Relaxed structures: Fm-3m MnO(100) on Pbcn Rh2S3(100)

2 cells of MnO(100) on 1 of Rh2S3(100), with [01-1] along [010]; the film is strained by −2.2% and −2.7% in the plane and +2.7% along its normal. The learned potential PET-MAD placed the film on the substrate, for up to three pairs of terminations. DFT then relaxed up to 6 Å on each side of the interface, with the rest of the substrate held and the rest of the film rigid, and the same atoms of each slab alone.

The interface (36 Mn, 36 O, 24 Rh and 36 S atoms), relaxed in r2SCAN+rVV10:
132
Lattice="5.9894 0 0 0 6.1446 0 0 0 57.6" pbc="T T F"
S 3.631 0.635 6.638
S 2.353 3.712 6.637
Rh 4.384 2.779 7.157
Rh 1.596 5.851 7.157
S 0.33 1.489 7.875
S 5.654 4.557 7.874
Rh 4.485 0.188 8.841
Rh 1.502 3.262 8.843
S 3.618 2.393 9.266
S 2.368 5.468 9.265
S 0.655 2.417 10.87
S 5.334 5.49 10.87
Rh 1.482 0.196 11.251
Rh 4.507 3.269 11.252
S 3.283 1.536 12.161
S 2.706 4.608 12.161
Rh 1.489 2.872 13.067
Rh 4.5 5.944 13.067
S 0.654 0.655 13.449
S 5.335 3.727 13.449
S 3.648 0.655 15.117
S 2.341 3.727 15.117
Rh 4.484 2.872 15.499
Rh 1.505 5.944 15.499
S 0.288 1.536 16.404
S 5.701 4.608 16.404
Rh 4.484 0.201 17.31
Rh 1.505 3.273 17.31
S 3.648 2.418 17.692
S 2.341 5.49 17.692
S 0.654 2.418 19.359
S 5.335 5.49 19.359
Rh 1.489 0.201 19.741
Rh 4.5 3.273 19.741
S 3.283 1.536 20.647
S 2.706 4.608 20.647
Rh 1.489 2.872 21.553
Rh 4.5 5.944 21.553
S 0.654 0.655 21.934
S 5.335 3.727 21.934
S 3.648 0.655 23.602
S 2.341 3.727 23.602
Rh 4.484 2.872 23.984
Rh 1.505 5.944 23.984
S 0.288 1.536 24.89
S 5.701 4.608 24.89
Rh 4.472 0.207 25.8
Rh 1.516 3.279 25.801
S 3.643 2.416 26.189
S 2.345 5.489 26.189
S 0.652 2.412 27.82
S 5.332 5.483 27.819
Rh 1.493 0.194 28.214
Rh 4.49 3.267 28.215
S 3.306 1.494 29.202
S 2.675 4.565 29.201
Rh 1.418 2.77 29.965
Rh 4.56 5.843 29.963
S 0.621 0.648 30.42
S 5.357 3.721 30.424
Mn 0.035 0.941 32.831
Mn 2.998 0.929 32.8
O 1.541 2.503 32.846
Mn 0.03 4.013 32.832
Mn 3.055 4 32.802
O 4.486 5.567 32.866
O 4.479 2.425 33.038
O 1.541 5.513 33.047
O 2.946 0.931 35.142
O 5.961 0.941 35.097
Mn 1.475 2.477 35.079
Mn 4.465 2.47 35.119
O 2.975 4 35.138
O 5.959 4.021 35.098
Mn 1.482 5.538 35.122
Mn 4.454 5.552 35.071
Mn 2.898 0.941 37.355
Mn 5.895 0.942 37.35
O 1.398 2.48 37.355
O 4.399 2.476 37.361
Mn 2.902 4.014 37.356
Mn 5.89 4.013 37.351
O 1.397 5.548 37.351
O 4.399 5.551 37.353
O 2.833 0.942 39.617
O 5.827 0.942 39.617
Mn 1.335 2.478 39.617
Mn 4.33 2.478 39.617
O 2.833 4.014 39.617
O 5.827 4.014 39.617
Mn 1.335 5.551 39.617
Mn 4.33 5.551 39.617
Mn 2.772 0.942 41.875
Mn 5.766 0.942 41.875
O 1.274 2.478 41.875
O 4.269 2.478 41.875
Mn 2.772 4.014 41.875
Mn 5.766 4.014 41.875
O 1.274 5.551 41.875
O 4.269 5.551 41.875
O 2.711 0.942 44.133
O 5.705 0.942 44.133
Mn 1.213 2.478 44.133
Mn 4.208 2.478 44.133
O 2.711 4.014 44.133
O 5.705 4.014 44.133
Mn 1.213 5.551 44.133
Mn 4.208 5.551 44.133
Mn 2.65 0.942 46.391
Mn 5.644 0.942 46.391
O 1.152 2.478 46.391
O 4.147 2.478 46.391
Mn 2.65 4.014 46.391
Mn 5.644 4.014 46.391
O 1.152 5.551 46.391
O 4.147 5.551 46.391
O 2.588 0.942 48.649
O 5.583 0.942 48.649
Mn 1.091 2.478 48.649
Mn 4.086 2.478 48.649
O 2.588 4.014 48.649
O 5.583 4.014 48.649
Mn 1.091 5.551 48.649
Mn 4.086 5.551 48.649
Mn 2.527 0.942 50.907
Mn 5.522 0.942 50.907
O 1.03 2.478 50.907
O 4.025 2.478 50.907
Mn 2.527 4.014 50.907
Mn 5.522 4.014 50.907
O 1.03 5.551 50.907
O 4.025 5.551 50.907

The strained slab of Fm-3m MnO(100) alone (36 Mn and 36 O atoms), relaxed in r2SCAN+rVV10:
72
Lattice="5.9894 0 0 0 6.1446 0 0 0 32" pbc="T T F"
Mn 0.029 0.954 6.987
Mn 3.024 0.954 6.987
O 1.515 2.49 6.982
O 4.51 2.49 6.982
Mn 0.029 4.026 6.987
Mn 3.024 4.026 6.987
O 1.515 5.563 6.982
O 4.51 5.563 6.982
O 2.959 0.954 9.212
O 5.954 0.954 9.212
Mn 1.461 2.49 9.207
Mn 4.456 2.49 9.207
O 2.959 4.027 9.212
O 5.954 4.027 9.212
Mn 1.461 5.563 9.207
Mn 4.456 5.563 9.207
Mn 2.897 0.954 11.479
Mn 5.892 0.954 11.479
O 1.4 2.491 11.479
O 4.395 2.491 11.479
Mn 2.897 4.027 11.479
Mn 5.892 4.027 11.479
O 1.4 5.563 11.479
O 4.395 5.563 11.479
O 2.835 0.954 13.742
O 5.83 0.954 13.742
Mn 1.338 2.491 13.742
Mn 4.332 2.491 13.742
O 2.835 4.027 13.742
O 5.83 4.027 13.742
Mn 1.338 5.563 13.742
Mn 4.332 5.563 13.742
Mn 2.774 0.954 16
Mn 5.769 0.954 16
O 1.276 2.491 16
O 4.271 2.491 16
Mn 2.774 4.027 16
Mn 5.769 4.027 16
O 1.276 5.563 16
O 4.271 5.563 16
O 2.713 0.954 18.258
O 5.707 0.954 18.258
Mn 1.215 2.491 18.258
Mn 4.21 2.491 18.258
O 2.713 4.027 18.258
O 5.707 4.027 18.258
Mn 1.215 5.563 18.258
Mn 4.21 5.563 18.258
Mn 2.652 0.954 20.516
Mn 5.646 0.954 20.516
O 1.154 2.491 20.516
O 4.149 2.491 20.516
Mn 2.652 4.027 20.516
Mn 5.646 4.027 20.516
O 1.154 5.563 20.516
O 4.149 5.563 20.516
O 2.591 0.954 22.774
O 5.585 0.954 22.774
Mn 1.093 2.491 22.774
Mn 4.088 2.491 22.774
O 2.591 4.027 22.774
O 5.585 4.027 22.774
Mn 1.093 5.563 22.774
Mn 4.088 5.563 22.774
Mn 2.53 0.954 25.032
Mn 5.524 0.954 25.032
O 1.032 2.491 25.032
O 4.027 2.491 25.032
Mn 2.53 4.027 25.032
Mn 5.524 4.027 25.032
O 1.032 5.563 25.032
O 4.027 5.563 25.032
